Relaxed structures from a DFT study of these cases:
- a 2-atom Bi cluster on Ru(0001), with a quarter layer of O in hcp hollows (2×2)
- a single Bi adatom on Ru(0001), with a quarter layer of O in hcp hollows (2×2)
- a 3-atom Bi cluster on Ru(0001), with a quarter layer of O in hcp hollows (2×2)
- a 4-atom Bi cluster on Ru(0001), with a quarter layer of O in hcp hollows (2×2)
- a 5-atom Bi cluster on Ru(0001), with a quarter layer of O in hcp hollows (2×2)
- a 6-atom Bi cluster on Ru(0001), with a quarter layer of O in hcp hollows (2×2)

They can include metastable forms and reference structures, such as a clean host or a free molecule. Learned potentials proposed many of the starting structures, and made any amorphous part.

A slab (Bi4O4Ru64), relaxed in PBEsol with the first 32 atoms held:
72
Lattice="10.788 0 0 -5.394 9.3427 0 0 0 26" pbc="T T F"
Ru -0.004 1.56 2
Ru 2.693 1.56 2
Ru 5.39 1.56 2
Ru 8.087 1.56 2
Ru -1.353 3.896 2
Ru 1.344 3.896 2
Ru 4.041 3.896 2
Ru 6.738 3.896 2
Ru -2.701 6.231 2
Ru -0.004 6.231 2
Ru 2.693 6.231 2
Ru 5.39 6.231 2
Ru -4.05 8.567 2
Ru -1.353 8.567 2
Ru 1.344 8.567 2
Ru 4.041 8.567 2
Ru 1.344 0.781 4.126
Ru 4.041 0.781 4.126
Ru 6.738 0.781 4.126
Ru 9.435 0.781 4.126
Ru -0.004 3.117 4.126
Ru 2.693 3.117 4.126
Ru 5.39 3.117 4.126
Ru 8.087 3.117 4.126
Ru -1.353 5.453 4.126
Ru 1.344 5.453 4.126
Ru 4.041 5.453 4.126
Ru 6.738 5.453 4.126
Ru -2.701 7.788 4.126
Ru -0.004 7.788 4.126
Ru 2.693 7.788 4.126
Ru 5.39 7.788 4.126
Ru -0.001 1.561 6.21
Ru 5.386 1.561 6.21
Ru -1.336 3.901 6.249
Ru 1.326 3.908 6.246
Ru 4.06 3.908 6.246
Ru 6.722 3.901 6.249
Ru -2.701 6.233 6.221
Ru 2.693 6.22 6.201
Ru 2.693 1.538 6.258
Ru 8.087 1.548 6.27
Ru -0.003 6.221 6.258
Ru 5.388 6.221 6.258
Ru -4.037 8.581 6.252
Ru -1.365 8.581 6.252
Ru 1.361 8.579 6.255
Ru 4.024 8.579 6.255
Ru 1.424 0.742 8.345
Ru 3.961 0.742 8.345
Ru 2.693 3.125 8.252
Ru 8.087 3.127 8.271
Ru -0.004 3.185 8.336
Ru 5.39 3.185 8.336
Ru -0.009 7.787 8.306
Ru 5.395 7.787 8.306
Ru 2.693 7.854 8.335
Ru 6.748 0.755 8.382
Ru 9.426 0.755 8.382
Ru -1.306 5.386 8.355
Ru 1.276 5.406 8.374
Ru 4.11 5.406 8.373
Ru 6.691 5.386 8.355
Ru -2.701 7.883 8.352
O 0.089 1.614 9.512
O 5.296 1.614 9.512
O 2.693 6.18 9.495
O -2.701 6.255 9.502
Bi 8.087 0.111 10.68
Bi -0.01 6.456 10.709
Bi 5.396 6.458 10.709
Bi 2.694 6.853 12.194

A slab (Bi5O4Ru64), relaxed in r2SCAN+rVV10 with the first 32 atoms held:
73
Lattice="10.788 0 0 -5.394 9.3427 0 0 0 26" pbc="T T F"
Ru -0.004 1.56 2
Ru 2.693 1.56 2
Ru 5.39 1.56 2
Ru 8.087 1.56 2
Ru -1.353 3.896 2
Ru 1.344 3.896 2
Ru 4.041 3.896 2
Ru 6.738 3.896 2
Ru -2.701 6.231 2
Ru -0.004 6.231 2
Ru 2.693 6.231 2
Ru 5.39 6.231 2
Ru -4.05 8.567 2
Ru -1.353 8.567 2
Ru 1.344 8.567 2
Ru 4.041 8.567 2
Ru 1.344 0.781 4.126
Ru 4.041 0.781 4.126
Ru 6.738 0.781 4.126
Ru 9.435 0.781 4.126
Ru -0.004 3.117 4.126
Ru 2.693 3.117 4.126
Ru 5.39 3.117 4.126
Ru 8.087 3.117 4.126
Ru -1.353 5.453 4.126
Ru 1.344 5.453 4.126
Ru 4.041 5.453 4.126
Ru 6.738 5.453 4.126
Ru -2.701 7.788 4.126
Ru -0.004 7.788 4.126
Ru 2.693 7.788 4.126
Ru 5.39 7.788 4.126
Ru -0.008 1.547 6.238
Ru 5.389 1.548 6.234
Ru -1.341 3.901 6.23
Ru 1.326 3.907 6.223
Ru 4.062 3.913 6.227
Ru 6.724 3.909 6.23
Ru -2.702 6.223 6.203
Ru -0.005 6.211 6.232
Ru 2.693 6.235 6.222
Ru -1.373 8.579 6.23
Ru 2.696 1.548 6.261
Ru 8.085 1.54 6.268
Ru 5.394 6.231 6.273
Ru -4.034 8.573 6.271
Ru 1.359 8.572 6.258
Ru 4.027 8.567 6.288
Ru 2.69 3.146 8.261
Ru 8.084 3.125 8.28
Ru -0.011 3.231 8.314
Ru 5.391 3.235 8.316
Ru -1.267 5.394 8.329
Ru 1.248 5.384 8.331
Ru 4.134 5.389 8.343
Ru 6.665 5.398 8.347
Ru -0.035 7.775 8.263
Ru 1.409 0.754 8.436
Ru 3.988 0.758 8.407
Ru -2.68 7.797 8.362
Ru 5.404 7.773 8.362
Ru 6.775 0.75 8.466
Ru 9.375 0.742 8.471
Ru 2.676 7.796 8.478
O 0.01 1.71 9.516
O 5.353 1.721 9.55
O 2.685 5.999 9.528
O -2.669 6.067 9.525
Bi 8.038 1.902 10.694
Bi 2.816 2.049 10.67
Bi 0.868 8.359 10.675
Bi 4.119 8.379 10.79
Bi -3.514 8.503 10.783

A slab (Bi5O4Ru64), relaxed in r2SCAN+rVV10 with the first 32 atoms held:
73
Lattice="10.788 0 0 -5.394 9.3427 0 0 0 26" pbc="T T F"
Ru -0.004 1.56 2
Ru 2.693 1.56 2
Ru 5.39 1.56 2
Ru 8.087 1.56 2
Ru -1.353 3.896 2
Ru 1.344 3.896 2
Ru 4.041 3.896 2
Ru 6.738 3.896 2
Ru -2.701 6.231 2
Ru -0.004 6.231 2
Ru 2.693 6.231 2
Ru 5.39 6.231 2
Ru -4.05 8.567 2
Ru -1.353 8.567 2
Ru 1.344 8.567 2
Ru 4.041 8.567 2
Ru 1.344 0.781 4.126
Ru 4.041 0.781 4.126
Ru 6.738 0.781 4.126
Ru 9.435 0.781 4.126
Ru -0.004 3.117 4.126
Ru 2.693 3.117 4.126
Ru 5.39 3.117 4.126
Ru 8.087 3.117 4.126
Ru -1.353 5.453 4.126
Ru 1.344 5.453 4.126
Ru 4.041 5.453 4.126
Ru 6.738 5.453 4.126
Ru -2.701 7.788 4.126
Ru -0.004 7.788 4.126
Ru 2.693 7.788 4.126
Ru 5.39 7.788 4.126
Ru -0.006 1.545 6.209
Ru 5.394 1.56 6.232
Ru -1.342 3.914 6.244
Ru 1.329 3.912 6.244
Ru -2.708 6.237 6.215
Ru 2.697 6.232 6.218
Ru -4.031 8.585 6.244
Ru 2.697 1.549 6.265
Ru 8.089 1.551 6.259
Ru 4.054 3.906 6.256
Ru 6.727 3.91 6.26
Ru -0.01 6.216 6.272
Ru 5.387 6.211 6.261
Ru -1.366 8.577 6.251
Ru 1.366 8.568 6.251
Ru 4.026 8.572 6.259
Ru 2.695 3.123 8.31
Ru 8.084 3.126 8.312
Ru -0.006 3.201 8.319
Ru 0.001 7.797 8.278
Ru 5.404 7.794 8.299
Ru -2.706 7.851 8.349
Ru 1.428 0.738 8.376
Ru 3.982 0.705 8.38
Ru 6.782 0.726 8.361
Ru 9.357 0.743 8.433
Ru 5.392 3.223 8.362
Ru -1.333 5.433 8.398
Ru 1.303 5.418 8.387
Ru 4.12 5.402 8.362
Ru 6.657 5.412 8.364
Ru 2.664 7.83 8.39
O 0.027 1.593 9.467
O 5.389 1.586 9.511
O -2.787 6.278 9.539
O 2.734 6.172 9.551
Bi 2.794 1.823 10.737
Bi -0.037 4.595 10.685
Bi 4.295 8.334 10.746
Bi 7.986 1.847 10.753
Bi 0.046 1.622 12.169

A slab (Bi5O4Ru64), relaxed in r2SCAN+rVV10 with the first 32 atoms held:
73
Lattice="10.788 0 0 -5.394 9.3427 0 0 0 26" pbc="T T F"
Ru -0.004 1.56 2
Ru 2.693 1.56 2
Ru 5.39 1.56 2
Ru 8.087 1.56 2
Ru -1.353 3.896 2
Ru 1.344 3.896 2
Ru 4.041 3.896 2
Ru 6.738 3.896 2
Ru -2.701 6.231 2
Ru -0.004 6.231 2
Ru 2.693 6.231 2
Ru 5.39 6.231 2
Ru -4.05 8.567 2
Ru -1.353 8.567 2
Ru 1.344 8.567 2
Ru 4.041 8.567 2
Ru 1.344 0.781 4.126
Ru 4.041 0.781 4.126
Ru 6.738 0.781 4.126
Ru 9.435 0.781 4.126
Ru -0.004 3.117 4.126
Ru 2.693 3.117 4.126
Ru 5.39 3.117 4.126
Ru 8.087 3.117 4.126
Ru -1.353 5.453 4.126
Ru 1.344 5.453 4.126
Ru 4.041 5.453 4.126
Ru 6.738 5.453 4.126
Ru -2.701 7.788 4.126
Ru -0.004 7.788 4.126
Ru 2.693 7.788 4.126
Ru 5.39 7.788 4.126
Ru 2.699 1.542 6.243
Ru -0.007 1.555 6.218
Ru 5.394 1.564 6.224
Ru 1.323 3.899 6.246
Ru 4.055 3.911 6.246
Ru -2.711 6.234 6.213
Ru -0.009 6.213 6.242
Ru 2.688 6.231 6.236
Ru -4.03 8.575 6.232
Ru 8.091 1.553 6.284
Ru -1.339 3.9 6.261
Ru 6.732 3.905 6.271
Ru 5.375 6.217 6.255
Ru -1.36 8.582 6.258
Ru 1.359 8.58 6.257
Ru 4.016 8.577 6.26
Ru 1.396 0.737 8.334
Ru 2.699 3.116 8.259
Ru 1.275 5.414 8.341
Ru -0.005 7.78 8.305
Ru 5.398 7.8 8.287
Ru 6.823 0.736 8.362
Ru 9.351 0.722 8.367
Ru 3.95 0.77 8.383
Ru 0.035 3.143 8.357
Ru 8.105 3.124 8.384
Ru 5.368 3.172 8.358
Ru -1.274 5.421 8.361
Ru 4.051 5.405 8.392
Ru 6.648 5.411 8.421
Ru -2.704 7.887 8.355
Ru 2.675 7.879 8.366
O 0.009 1.461 9.526
O 5.414 1.537 9.525
O -2.694 6.267 9.458
O 2.583 6.261 9.538
Bi 5.215 6.664 10.745
Bi -1.093 8.528 10.718
Bi 6.668 3.745 10.808
Bi -0.946 4.102 10.764
Bi -2.748 6.365 12.193

A slab (Bi5O4Ru64), relaxed in RPBE with the first 32 atoms held:
73
Lattice="10.788 0 0 -5.394 9.3427 0 0 0 26" pbc="T T F"
Ru -0.004 1.56 2
Ru 2.693 1.56 2
Ru 5.39 1.56 2
Ru 8.087 1.56 2
Ru -1.353 3.896 2
Ru 1.344 3.896 2
Ru 4.041 3.896 2
Ru 6.738 3.896 2
Ru -2.701 6.231 2
Ru -0.004 6.231 2
Ru 2.693 6.231 2
Ru 5.39 6.231 2
Ru -4.05 8.567 2
Ru -1.353 8.567 2
Ru 1.344 8.567 2
Ru 4.041 8.567 2
Ru 1.344 0.781 4.126
Ru 4.041 0.781 4.126
Ru 6.738 0.781 4.126
Ru 9.435 0.781 4.126
Ru -0.004 3.117 4.126
Ru 2.693 3.117 4.126
Ru 5.39 3.117 4.126
Ru 8.087 3.117 4.126
Ru -1.353 5.453 4.126
Ru 1.344 5.453 4.126
Ru 4.041 5.453 4.126
Ru 6.738 5.453 4.126
Ru -2.701 7.788 4.126
Ru -0.004 7.788 4.126
Ru 2.693 7.788 4.126
Ru 5.39 7.788 4.126
Ru -2.702 6.225 6.241
Ru -0.008 1.549 6.276
Ru 2.694 1.549 6.314
Ru 5.389 1.547 6.277
Ru 8.085 1.542 6.323
Ru -1.345 3.899 6.28
Ru 1.327 3.906 6.269
Ru 4.06 3.912 6.273
Ru 6.728 3.905 6.28
Ru -0.006 6.219 6.282
Ru 2.693 6.237 6.26
Ru 5.394 6.234 6.318
Ru -4.038 8.574 6.329
Ru -1.368 8.576 6.29
Ru 1.355 8.57 6.315
Ru 4.031 8.567 6.346
Ru 2.69 3.146 8.347
Ru 8.086 3.123 8.377
Ru -0.01 3.218 8.399
Ru 5.392 3.217 8.402
Ru -1.279 5.401 8.418
Ru 1.26 5.391 8.418
Ru 4.123 5.394 8.429
Ru 6.674 5.403 8.434
Ru -0.03 7.774 8.368
Ru 5.405 7.769 8.444
Ru 1.402 0.761 8.541
Ru 3.995 0.765 8.51
Ru -2.685 7.789 8.469
Ru 9.388 0.745 8.584
Ru 6.771 0.752 8.585
Ru 2.682 7.789 8.596
O 0.017 1.73 9.676
O 5.347 1.735 9.711
O 2.687 5.98 9.681
O -2.674 6.056 9.678
Bi 2.797 2.168 10.838
Bi 0.877 8.342 10.843
Bi 8.046 1.901 10.862
Bi 4.184 8.362 10.95
Bi -3.359 8.567 10.968

A slab (Bi5O4Ru64), relaxed in PBEsol with the first 32 atoms held:
73
Lattice="10.788 0 0 -5.394 9.3427 0 0 0 26" pbc="T T F"
Ru -0.004 1.56 2
Ru 2.693 1.56 2
Ru 5.39 1.56 2
Ru 8.087 1.56 2
Ru -1.353 3.896 2
Ru 1.344 3.896 2
Ru 4.041 3.896 2
Ru 6.738 3.896 2
Ru -2.701 6.231 2
Ru -0.004 6.231 2
Ru 2.693 6.231 2
Ru 5.39 6.231 2
Ru -4.05 8.567 2
Ru -1.353 8.567 2
Ru 1.344 8.567 2
Ru 4.041 8.567 2
Ru 1.344 0.781 4.126
Ru 4.041 0.781 4.126
Ru 6.738 0.781 4.126
Ru 9.435 0.781 4.126
Ru -0.004 3.117 4.126
Ru 2.693 3.117 4.126
Ru 5.39 3.117 4.126
Ru 8.087 3.117 4.126
Ru -1.353 5.453 4.126
Ru 1.344 5.453 4.126
Ru 4.041 5.453 4.126
Ru 6.738 5.453 4.126
Ru -2.701 7.788 4.126
Ru -0.004 7.788 4.126
Ru 2.693 7.788 4.126
Ru 5.39 7.788 4.126
Ru -0.008 1.548 6.23
Ru 5.389 1.55 6.225
Ru -1.34 3.9 6.224
Ru 1.326 3.905 6.218
Ru 4.062 3.912 6.223
Ru 6.724 3.908 6.225
Ru -2.702 6.223 6.196
Ru -0.005 6.212 6.226
Ru 2.694 6.234 6.215
Ru -1.37 8.579 6.225
Ru 1.356 8.571 6.25
Ru 2.696 1.548 6.254
Ru 8.086 1.542 6.258
Ru 5.394 6.232 6.265
Ru -4.037 8.573 6.263
Ru 4.028 8.568 6.28
Ru 2.691 3.147 8.254
Ru 8.085 3.129 8.269
Ru -0.01 3.225 8.305
Ru 5.39 3.23 8.307
Ru -1.272 5.397 8.314
Ru 1.253 5.388 8.319
Ru 4.127 5.394 8.328
Ru 6.671 5.403 8.332
Ru -2.679 7.79 8.343
Ru -0.035 7.772 8.253
Ru 1.405 0.755 8.422
Ru 3.994 0.758 8.39
Ru 6.772 0.754 8.442
Ru 5.406 7.77 8.354
Ru 9.38 0.746 8.452
Ru 2.675 7.796 8.453
O 0.01 1.705 9.507
O 5.356 1.716 9.537
O 2.685 6.013 9.511
O -2.667 6.072 9.513
Bi 2.813 2.015 10.643
Bi 8.034 1.902 10.668
Bi 0.873 8.384 10.653
Bi -3.553 8.48 10.745
Bi 4.101 8.393 10.762

A slab (Bi5O4Ru64), relaxed in RPBE with the first 32 atoms held:
73
Lattice="10.788 0 0 -5.394 9.3427 0 0 0 26" pbc="T T F"
Ru -0.004 1.56 2
Ru 2.693 1.56 2
Ru 5.39 1.56 2
Ru 8.087 1.56 2
Ru -1.353 3.896 2
Ru 1.344 3.896 2
Ru 4.041 3.896 2
Ru 6.738 3.896 2
Ru -2.701 6.231 2
Ru -0.004 6.231 2
Ru 2.693 6.231 2
Ru 5.39 6.231 2
Ru -4.05 8.567 2
Ru -1.353 8.567 2
Ru 1.344 8.567 2
Ru 4.041 8.567 2
Ru 1.344 0.781 4.126
Ru 4.041 0.781 4.126
Ru 6.738 0.781 4.126
Ru 9.435 0.781 4.126
Ru -0.004 3.117 4.126
Ru 2.693 3.117 4.126
Ru 5.39 3.117 4.126
Ru 8.087 3.117 4.126
Ru -1.353 5.453 4.126
Ru 1.344 5.453 4.126
Ru 4.041 5.453 4.126
Ru 6.738 5.453 4.126
Ru -2.701 7.788 4.126
Ru -0.004 7.788 4.126
Ru 2.693 7.788 4.126
Ru 5.39 7.788 4.126
Ru -0.006 1.548 6.248
Ru 2.695 1.552 6.318
Ru 5.394 1.561 6.269
Ru 8.091 1.555 6.315
Ru -1.344 3.91 6.3
Ru 1.33 3.909 6.301
Ru 4.052 3.905 6.306
Ru 6.731 3.908 6.312
Ru -2.706 6.237 6.253
Ru -0.009 6.217 6.324
Ru 2.695 6.233 6.257
Ru 5.387 6.217 6.313
Ru -4.036 8.581 6.297
Ru -1.363 8.576 6.3
Ru 1.362 8.569 6.3
Ru 4.03 8.572 6.314
Ru 2.698 3.123 8.409
Ru 8.082 3.126 8.413
Ru -0.005 3.179 8.419
Ru 4.104 5.411 8.449
Ru -2.705 7.841 8.438
Ru -0.001 7.794 8.364
Ru 5.398 7.795 8.401
Ru 1.416 0.746 8.476
Ru 3.997 0.715 8.474
Ru 6.77 0.734 8.452
Ru 9.372 0.754 8.55
Ru 5.392 3.206 8.452
Ru -1.343 5.443 8.501
Ru 1.315 5.427 8.49
Ru 6.668 5.422 8.451
Ru 2.663 7.823 8.483
O 0.041 1.59 9.638
O 5.392 1.585 9.682
O 2.739 6.175 9.711
O -2.793 6.283 9.695
Bi -0.042 4.58 10.834
Bi 2.789 1.844 10.899
Bi 7.999 1.859 10.928
Bi 4.296 8.338 10.921
Bi 0.055 1.622 12.468

A slab (Bi5O4Ru64), relaxed in PBEsol with the first 32 atoms held:
73
Lattice="10.788 0 0 -5.394 9.3427 0 0 0 26" pbc="T T F"
Ru -0.004 1.56 2
Ru 2.693 1.56 2
Ru 5.39 1.56 2
Ru 8.087 1.56 2
Ru -1.353 3.896 2
Ru 1.344 3.896 2
Ru 4.041 3.896 2
Ru 6.738 3.896 2
Ru -2.701 6.231 2
Ru -0.004 6.231 2
Ru 2.693 6.231 2
Ru 5.39 6.231 2
Ru -4.05 8.567 2
Ru -1.353 8.567 2
Ru 1.344 8.567 2
Ru 4.041 8.567 2
Ru 1.344 0.781 4.126
Ru 4.041 0.781 4.126
Ru 6.738 0.781 4.126
Ru 9.435 0.781 4.126
Ru -0.004 3.117 4.126
Ru 2.693 3.117 4.126
Ru 5.39 3.117 4.126
Ru 8.087 3.117 4.126
Ru -1.353 5.453 4.126
Ru 1.344 5.453 4.126
Ru 4.041 5.453 4.126
Ru 6.738 5.453 4.126
Ru -2.701 7.788 4.126
Ru -0.004 7.788 4.126
Ru 2.693 7.788 4.126
Ru 5.39 7.788 4.126
Ru -0.006 1.545 6.2
Ru 5.393 1.561 6.224
Ru -1.342 3.913 6.237
Ru 1.33 3.912 6.239
Ru 4.054 3.906 6.249
Ru -2.707 6.237 6.208
Ru 2.696 6.232 6.212
Ru -4.031 8.584 6.238
Ru -1.365 8.575 6.246
Ru 1.364 8.569 6.246
Ru 2.696 1.55 6.256
Ru 8.088 1.552 6.251
Ru 6.727 3.91 6.252
Ru -0.009 6.218 6.265
Ru 5.387 6.213 6.253
Ru 4.027 8.571 6.252
Ru 2.695 3.125 8.299
Ru 8.084 3.13 8.299
Ru -0.005 3.187 8.304
Ru 5.391 3.216 8.348
Ru 4.113 5.407 8.346
Ru 6.664 5.418 8.345
Ru -2.704 7.845 8.337
Ru 0 7.797 8.27
Ru 5.404 7.793 8.289
Ru 1.421 0.741 8.364
Ru 3.99 0.709 8.364
Ru 6.775 0.73 8.352
Ru 9.367 0.751 8.415
Ru -1.333 5.435 8.381
Ru 1.306 5.421 8.375
Ru 2.663 7.826 8.375
O 0.03 1.589 9.479
O 5.387 1.591 9.507
O 2.733 6.173 9.54
O -2.781 6.27 9.524
Bi 2.774 1.802 10.7
Bi 7.996 1.843 10.719
Bi -0.041 4.558 10.659
Bi 4.276 8.347 10.71
Bi 0.039 1.62 12.144

A slab (Bi6O4Ru64), relaxed in r2SCAN+rVV10 with the first 32 atoms held:
74
Lattice="10.788 0 0 -5.394 9.3427 0 0 0 26" pbc="T T F"
Ru -0.004 1.56 2
Ru 2.693 1.56 2
Ru 5.39 1.56 2
Ru 8.087 1.56 2
Ru -1.353 3.896 2
Ru 1.344 3.896 2
Ru 4.041 3.896 2
Ru 6.738 3.896 2
Ru -2.701 6.231 2
Ru -0.004 6.231 2
Ru 2.693 6.231 2
Ru 5.39 6.231 2
Ru -4.05 8.567 2
Ru -1.353 8.567 2
Ru 1.344 8.567 2
Ru 4.041 8.567 2
Ru 1.344 0.781 4.126
Ru 4.041 0.781 4.126
Ru 6.738 0.781 4.126
Ru 9.435 0.781 4.126
Ru -0.004 3.117 4.126
Ru 2.693 3.117 4.126
Ru 5.39 3.117 4.126
Ru 8.087 3.117 4.126
Ru -1.353 5.453 4.126
Ru 1.344 5.453 4.126
Ru 4.041 5.453 4.126
Ru 6.738 5.453 4.126
Ru -2.701 7.788 4.126
Ru -0.004 7.788 4.126
Ru 2.693 7.788 4.126
Ru 5.39 7.788 4.126
Ru -0.004 1.554 6.2
Ru 5.39 1.555 6.211
Ru -2.699 6.235 6.206
Ru 2.691 6.235 6.206
Ru -1.373 8.576 6.241
Ru 1.365 8.576 6.241
Ru 2.689 1.536 6.252
Ru 8.091 1.536 6.252
Ru -1.336 3.907 6.271
Ru 1.328 3.907 6.271
Ru 4.059 3.907 6.259
Ru 6.721 3.907 6.259
Ru -0.004 6.211 6.264
Ru 5.39 6.211 6.264
Ru -4.03 8.573 6.262
Ru 4.021 8.573 6.262
Ru 2.702 3.111 8.281
Ru 8.077 3.111 8.281
Ru -0.004 7.81 8.285
Ru 5.39 7.783 8.283
Ru 1.385 0.748 8.364
Ru 3.952 0.741 8.36
Ru 6.827 0.741 8.36
Ru 9.395 0.748 8.364
Ru -0.004 3.157 8.363
Ru 5.39 3.206 8.365
Ru -1.298 5.415 8.403
Ru 1.29 5.415 8.403
Ru 4.087 5.423 8.38
Ru 6.693 5.423 8.38
Ru -2.705 7.855 8.388
Ru 2.696 7.855 8.388
O -0.004 1.533 9.543
O 5.39 1.55 9.538
O -2.716 6.244 9.54
O 2.707 6.244 9.54
Bi -0.004 4.513 10.693
Bi 5.39 4.687 10.697
Bi 2.621 0.076 10.775
Bi 8.157 0.075 10.774
Bi -0.006 7.741 10.975
Bi 5.386 1.572 11.765

A slab (Bi6O4Ru64), relaxed in r2SCAN+rVV10 with the first 32 atoms held:
74
Lattice="10.788 0 0 -5.394 9.3427 0 0 0 26" pbc="T T F"
Ru -0.004 1.56 2
Ru 2.693 1.56 2
Ru 5.39 1.56 2
Ru 8.087 1.56 2
Ru -1.353 3.896 2
Ru 1.344 3.896 2
Ru 4.041 3.896 2
Ru 6.738 3.896 2
Ru -2.701 6.231 2
Ru -0.004 6.231 2
Ru 2.693 6.231 2
Ru 5.39 6.231 2
Ru -4.05 8.567 2
Ru -1.353 8.567 2
Ru 1.344 8.567 2
Ru 4.041 8.567 2
Ru 1.344 0.781 4.126
Ru 4.041 0.781 4.126
Ru 6.738 0.781 4.126
Ru 9.435 0.781 4.126
Ru -0.004 3.117 4.126
Ru 2.693 3.117 4.126
Ru 5.39 3.117 4.126
Ru 8.087 3.117 4.126
Ru -1.353 5.453 4.126
Ru 1.344 5.453 4.126
Ru 4.041 5.453 4.126
Ru 6.738 5.453 4.126
Ru -2.701 7.788 4.126
Ru -0.004 7.788 4.126
Ru 2.693 7.788 4.126
Ru 5.39 7.788 4.126
Ru -0.006 1.552 6.223
Ru 5.391 1.553 6.223
Ru 1.327 3.899 6.237
Ru 4.059 3.899 6.237
Ru -2.701 6.238 6.209
Ru -0.008 6.21 6.241
Ru 2.693 6.241 6.208
Ru 5.394 6.21 6.241
Ru 2.693 1.542 6.257
Ru 8.087 1.533 6.251
Ru -1.342 3.906 6.266
Ru 6.728 3.906 6.266
Ru -4.033 8.577 6.258
Ru -1.369 8.577 6.258
Ru 1.361 8.568 6.265
Ru 4.025 8.568 6.264
Ru 2.693 3.127 8.282
Ru 8.087 3.095 8.287
Ru 1.28 5.405 8.346
Ru 4.106 5.406 8.346
Ru -0.009 7.782 8.305
Ru 5.395 7.782 8.305
Ru 1.425 0.729 8.364
Ru 3.96 0.728 8.364
Ru 6.801 0.776 8.384
Ru 9.372 0.776 8.384
Ru -0.013 3.178 8.378
Ru 5.399 3.178 8.378
Ru -1.318 5.433 8.375
Ru 6.704 5.433 8.375
Ru -2.701 7.886 8.353
Ru 2.693 7.845 8.5
O 0.053 1.547 9.542
O 5.332 1.546 9.542
O 2.693 6.118 9.544
O -2.701 6.32 9.539
Bi -0.059 4.742 10.745
Bi 5.446 4.738 10.745
Bi 1.017 8.501 10.747
Bi 4.369 8.503 10.747
Bi 2.689 3.063 10.966
Bi 2.697 6.076 12.111

A slab (Bi6O4Ru64), relaxed in r2SCAN+rVV10 with the first 32 atoms held:
74
Lattice="10.788 0 0 -5.394 9.3427 0 0 0 26" pbc="T T F"
Ru -0.004 1.56 2
Ru 2.693 1.56 2
Ru 5.39 1.56 2
Ru 8.087 1.56 2
Ru -1.353 3.896 2
Ru 1.344 3.896 2
Ru 4.041 3.896 2
Ru 6.738 3.896 2
Ru -2.701 6.231 2
Ru -0.004 6.231 2
Ru 2.693 6.231 2
Ru 5.39 6.231 2
Ru -4.05 8.567 2
Ru -1.353 8.567 2
Ru 1.344 8.567 2
Ru 4.041 8.567 2
Ru 1.344 0.781 4.126
Ru 4.041 0.781 4.126
Ru 6.738 0.781 4.126
Ru 9.435 0.781 4.126
Ru -0.004 3.117 4.126
Ru 2.693 3.117 4.126
Ru 5.39 3.117 4.126
Ru 8.087 3.117 4.126
Ru -1.353 5.453 4.126
Ru 1.344 5.453 4.126
Ru 4.041 5.453 4.126
Ru 6.738 5.453 4.126
Ru -2.701 7.788 4.126
Ru -0.004 7.788 4.126
Ru 2.693 7.788 4.126
Ru 5.39 7.788 4.126
Ru 0.001 1.56 6.204
Ru 5.381 1.561 6.204
Ru -1.333 3.901 6.24
Ru 6.717 3.902 6.239
Ru -2.703 6.231 6.235
Ru 2.691 6.216 6.222
Ru -4.032 8.584 6.246
Ru -1.373 8.585 6.246
Ru 1.359 8.583 6.232
Ru 4.025 8.583 6.232
Ru 8.085 1.546 6.257
Ru 2.692 1.558 6.279
Ru 1.329 3.907 6.266
Ru 4.053 3.907 6.267
Ru -0.009 6.223 6.253
Ru 5.391 6.222 6.254
Ru 8.085 3.128 8.268
Ru -0.009 7.803 8.285
Ru 5.393 7.804 8.286
Ru 2.692 7.88 8.325
Ru 1.425 0.735 8.354
Ru 3.957 0.735 8.355
Ru 6.772 0.752 8.374
Ru 9.399 0.751 8.375
Ru 2.691 3.13 8.387
Ru -0.038 3.151 8.364
Ru 5.421 3.152 8.364
Ru -1.325 5.397 8.362
Ru 1.259 5.428 8.441
Ru 4.122 5.428 8.444
Ru 6.706 5.396 8.364
Ru -2.703 7.892 8.357
O -2.702 6.269 9.546
O 2.689 6.297 9.498
O 0.05 1.486 9.552
O 5.334 1.487 9.552
Bi 8.085 0.013 10.671
Bi 1.095 3.788 10.802
Bi 4.266 3.777 10.8
Bi -0.159 6.726 10.769
Bi 5.541 6.715 10.765
Bi 2.69 6.422 12.193
